Relaxed structures from a DFT study of the aqueous cleavage of the Si-N bond of Si(NH2)2F-NHSiH3 (a cluster model of silicon nitride) by water; 6 further explicit waters

They can include metastable forms and fragments. Learned potentials proposed many of the starting structures.

The reactants' complex (1 F, 22 H, 3 N, 7 O and 2 Si atoms, singlet), relaxed in B3LYP-D4 in a continuum of water:
35
pbc="F F F"
N -1.346 -1.666 0.647
Si -0.257 -1.566 -0.661
N 1.149 -0.799 -0.036
F 0.303 -3.002 -1.191
N -1.042 -0.937 -2.035
Si -1.079 -1.512 -3.67
O 2.12 2.498 0.223
O 0.38 2.045 2.335
O -1.949 1.121 1.265
O 2.013 -2.029 2.344
O -1.945 1.903 -1.312
O 1.327 0.035 4.009
O 0.671 2.122 -2.077
H -1.004 -1.988 1.553
H -2.285 -2.025 0.477
H 1.964 -0.777 -0.651
H 1.015 0.139 0.347
H -1.498 -0.028 -1.897
H 0.285 -1.658 -4.244
H -1.744 -2.836 -3.778
H -1.836 -0.522 -4.473
H 1.622 2.339 -0.619
H 2.854 1.866 0.202
H 1.034 2.172 1.608
H 0.748 1.332 2.909
H -1.782 0.162 1.113
H -1.105 1.46 1.662
H 1.712 -1.656 1.471
H 1.491 -2.837 2.465
H -1.993 1.69 -0.339
H -2.549 2.646 -1.456
H 1.546 -0.757 3.455
H 0.603 -0.253 4.585
H -0.282 2.079 -1.809
H 0.861 1.237 -2.423

The products' complex (1 F, 22 H, 3 N, 7 O and 2 Si atoms, singlet), relaxed in B3LYP-D4 in a continuum of water:
35
pbc="F F F"
N -0.307 -2.526 -1.038
Si 0.78 -1.794 0.463
N 1.803 -1.364 2.086
F 1.175 -3.373 0.767
N -1.129 2.014 0.655
Si -0.745 1.994 2.351
O 1.703 -0.926 -0.499
O 0.753 0.445 -2.451
O -0.568 -1.254 1.255
O -2.907 -0.891 -0.107
O 0.992 2.849 -1.044
O 3.002 1.275 0.281
O -1.947 0.231 -2.404
H 0.3 -3.012 -1.704
H -1.022 -3.199 -0.745
H 1.44 -1.821 2.928
H 1.796 -0.356 2.268
H 1.212 0.205 -3.269
H -0.817 3.4 2.821
H 0.634 1.487 2.536
H -1.659 1.175 3.192
H 2.552 0.419 0.028
H 1.145 -0.146 -1.711
H -1.232 1.096 0.219
H -0.958 0.306 -2.472
H -1.424 -1.169 0.768
H -2.603 -0.46 -0.946
H 2.786 -1.638 1.996
H -3.421 -0.211 0.353
H 0.952 2.097 -1.676
H 0.254 2.644 -0.414
H 2.407 1.952 -0.104
H -1.938 2.581 0.394
H -2.223 -0.237 -3.206
H -0.789 -1.793 -1.569

An intermediate (1 F, 22 H, 3 N, 7 O and 2 Si atoms, singlet), relaxed in B3LYP-D4 in a continuum of water:
35
pbc="F F F"
N -0.461 0.909 1.747
Si -0.297 -0.59 0.871
N -2.284 -0.748 0.846
F 1.428 -0.441 0.846
N -0.173 -2.159 1.593
Si 1.284 -2.991 2.008
O -0.407 -0.493 -0.806
O -2.207 1.217 -1.994
O 1.666 0.382 -2.302
O -0.894 2.943 -0.196
O -1.528 -2.697 -2.055
O 3.026 1.836 0.791
O 1.548 2.942 -1.324
H -1.027 -2.671 1.805
H -1.276 1.048 2.342
H -2.592 -1.535 0.267
H -2.727 0.087 0.451
H -1.58 0.54 -1.643
H 2.107 -2.272 3.015
H 2.157 -3.271 0.839
H 0.882 -4.295 2.598
H 2.501 1.015 0.852
H -1.434 2.47 -0.868
H -1.949 1.345 -2.919
H 0.631 3.026 -0.937
H 1.686 1.33 -2.024
H 2.534 0.03 -2.052
H -2.694 -0.887 1.775
H -0.739 2.254 0.505
H -1.167 -3.464 -1.586
H -1.102 -1.922 -1.62
H 2.591 2.325 0.06
H 0.421 -0.246 -1.295
H 1.707 3.751 -1.833
H 0.369 1.234 2.241

An intermediate (1 F, 22 H, 3 N, 7 O and 2 Si atoms, singlet), relaxed in B3LYP-D4 in a continuum of water:
35
pbc="F F F"
N -1.737 -1.52 -0.386
Si -0.551 -0.588 -1.288
N 1.098 -0.553 -0.704
F -0.206 -1.9 -2.339
N -1.043 0.433 -2.601
Si -1 0.042 -4.278
O -0.954 0.364 2.556
O -0.979 0.883 -0.07
O 2.727 2.091 0.951
O 1.733 -2.038 1.576
O 0.542 3.005 -0.35
O 1.835 0.406 2.885
O -1.001 -2.306 2.137
H -2.555 -0.994 -0.077
H -2.065 -2.347 -0.884
H 1.78 -0.927 -1.363
H 1.448 0.332 -0.341
H -1.408 1.356 -2.375
H -1.883 -1.096 -4.652
H -1.473 1.239 -5.024
H 0.364 -0.289 -4.771
H -1.072 -0.62 2.587
H -1.675 0.742 3.081
H -0.432 1.722 -0.183
H -0.988 0.688 0.911
H 2.425 1.493 1.687
H 3.293 2.754 1.374
H 1.494 -1.565 0.728
H 0.859 -2.325 1.913
H 1.36 2.747 0.153
H 0.193 3.785 0.108
H 1.915 -0.493 2.479
H 0.863 0.543 2.903
H -1.272 -2.109 1.184
H -1.636 -2.955 2.474

An intermediate (1 F, 22 H, 3 N, 7 O and 2 Si atoms, singlet), relaxed in B3LYP-D4 in a continuum of water:
35
pbc="F F F"
N -1.712 -1.509 -0.19
Si -0.528 -0.522 -1.21
N 1.13 -0.542 -0.73
F -0.309 -1.878 -2.227
N -1.233 0.403 -2.478
Si -1.39 -0.057 -4.138
O -0.819 0.436 2.538
O -0.888 0.881 -0.001
O 2.8 2.077 0.855
O 1.692 -2.082 1.639
O 0.558 3.017 -0.324
O 1.941 0.427 2.826
O -0.88 -2.051 2.262
H -2.591 -1 -0.046
H -1.957 -2.384 -0.662
H 1.784 -0.984 -1.374
H 1.543 0.298 -0.33
H -1.592 1.327 -2.244
H -1.986 1.101 -4.853
H -0.086 -0.373 -4.776
H -2.28 -1.229 -4.341
H -0.915 -0.611 2.543
H -1.557 0.801 3.048
H -0.359 1.732 -0.161
H -0.873 0.721 1.01
H 2.515 1.485 1.604
H 3.374 2.745 1.258
H 1.541 -1.638 0.77
H 0.754 -2.202 1.97
H 1.419 2.73 0.086
H 0.76 3.181 -1.258
H 1.991 -0.49 2.46
H 0.971 0.586 2.856
H -1.366 -1.78 0.816
H -1.452 -2.614 2.802

An intermediate (1 F, 22 H, 3 N, 7 O and 2 Si atoms, singlet), relaxed in B3LYP-D4 in a continuum of water:
35
pbc="F F F"
N -1.135 2.173 -0.212
Si 0.54 1.144 -0.381
N 1.139 2.326 -1.469
F 0.751 1.425 1.239
N 2.359 0.288 -0.336
Si 2.703 -0.897 -1.638
O -0.186 -0.237 -0.753
O -1.474 -1.078 3.255
O -0.674 -0.862 -3.312
O -2.924 0.65 1.711
O 2.521 -1.573 1.938
O -2.762 -0.733 -0.579
O 0.004 -2.145 1.124
H -1.678 2.169 -1.081
H -1.747 1.773 0.515
H 2.037 2.268 -1.938
H 0.549 3.035 -1.894
H -1.773 -0.545 -0.66
H 4.17 -1.101 -1.689
H 2.238 -0.34 -2.923
H 2.031 -2.165 -1.306
H -2.829 -1.693 -0.475
H -3.825 0.909 1.958
H -2.026 -0.407 2.781
H -0.542 -1.795 1.864
H 2.459 -1.171 2.817
H -1.634 -0.986 -3.325
H -0.47 -0.619 -2.365
H -0.867 -0.561 3.804
H 3.088 1.01 -0.285
H 1.589 -1.837 1.709
H -3.013 0.091 0.892
H 2.433 -0.222 0.566
H -0.065 -1.452 0.407
H -0.985 3.155 0.04

An intermediate (1 F, 22 H, 3 N, 7 O and 2 Si atoms, singlet), relaxed in B3LYP-D4 in a continuum of water:
35
pbc="F F F"
N 1.915 0.123 -1.321
Si 0.063 0.663 -0.924
N -1.742 1.464 -0.714
F 0.501 2.16 -1.488
N -0.528 -0.491 -2.076
Si -2.105 -1.014 -2.561
O 2.097 -2.8 -0.939
O -0.463 1.944 2.631
O 0.203 0.376 0.648
O -1.509 3.87 1.029
O 2.415 -0.259 1.914
O -1.07 -1.789 1.487
O 1.484 -2.862 1.743
H 2.573 0.623 -0.718
H 2.2 0.317 -2.286
H -2.196 1.766 -1.582
H -1.66 2.319 -0.136
H 0.363 2.153 3.09
H -2.837 0.03 -3.328
H -1.939 -2.211 -3.418
H -2.965 -1.36 -1.397
H -0.637 -0.936 1.179
H 1.329 -3.14 -1.423
H -0.197 1.342 1.865
H 1.921 -1.995 1.923
H -0.797 4.447 0.714
H -1.078 3.267 1.688
H -2.402 0.857 -0.219
H 1.855 -2.893 0.017
H 2.353 0.165 2.783
H 1.581 0.022 1.422
H -1.51 -1.565 2.32
H 0.192 -1.085 -2.487
H 0.529 -2.619 1.723
H 2.062 -0.889 -1.157

An intermediate (1 F, 22 H, 3 N, 7 O and 2 Si atoms, singlet), relaxed in B3LYP-D4 in a continuum of water:
35
pbc="F F F"
N -0.848 2.017 0.128
Si 0.765 1.01 -0.255
N 1.276 2.214 -1.35
F 1.161 1.153 1.341
N 2.458 0.028 -0.509
Si 2.51 -1.091 -1.922
O -0.041 -0.369 -0.618
O -1.481 -1.574 3.168
O -2.668 1.761 -2.233
O -2.765 0.199 1.582
O 2.8 -1.857 1.696
O -2.513 -0.473 -0.891
O 0.21 -2.468 1.159
H -1.438 2.139 -0.713
H -1.446 1.541 0.821
H 2.151 2.198 -1.864
H 0.704 3.012 -1.613
H -1.099 -0.421 -0.755
H 3.937 -1.277 -2.274
H 1.793 -0.476 -3.054
H 1.92 -2.377 -1.513
H -2.805 -1.338 -1.209
H -3.675 0.453 1.79
H -1.987 -0.904 2.637
H -0.372 -2.186 1.904
H 2.855 -1.44 2.568
H -2.671 0.84 -1.817
H -2.147 1.67 -3.045
H -0.991 -1.056 3.824
H 3.247 0.684 -0.53
H 1.849 -2.131 1.6
H -2.773 -0.135 0.616
H 2.622 -0.545 0.346
H 0.109 -1.751 0.488
H -0.647 2.95 0.499
